Relaxed structures: bilayer HfZrS6

The layers stand free in vacuum.

One layer alone (1 Hf, 6 S and 1 Zr atoms), relaxed in r2SCAN+rVV10:
8
Lattice="3.6149 0 0 0 5.1291 0 0 0 29.16" pbc="T T F"
S 1.807 1.144 16.108
S 1.807 3.215 16.102
Zr 0 2.182 17.679
S 0 4.747 18.595
S 1.807 2.182 19.553
Hf 1.807 4.747 20.443
S 0 0.657 21.993
S 0 3.706 21.992
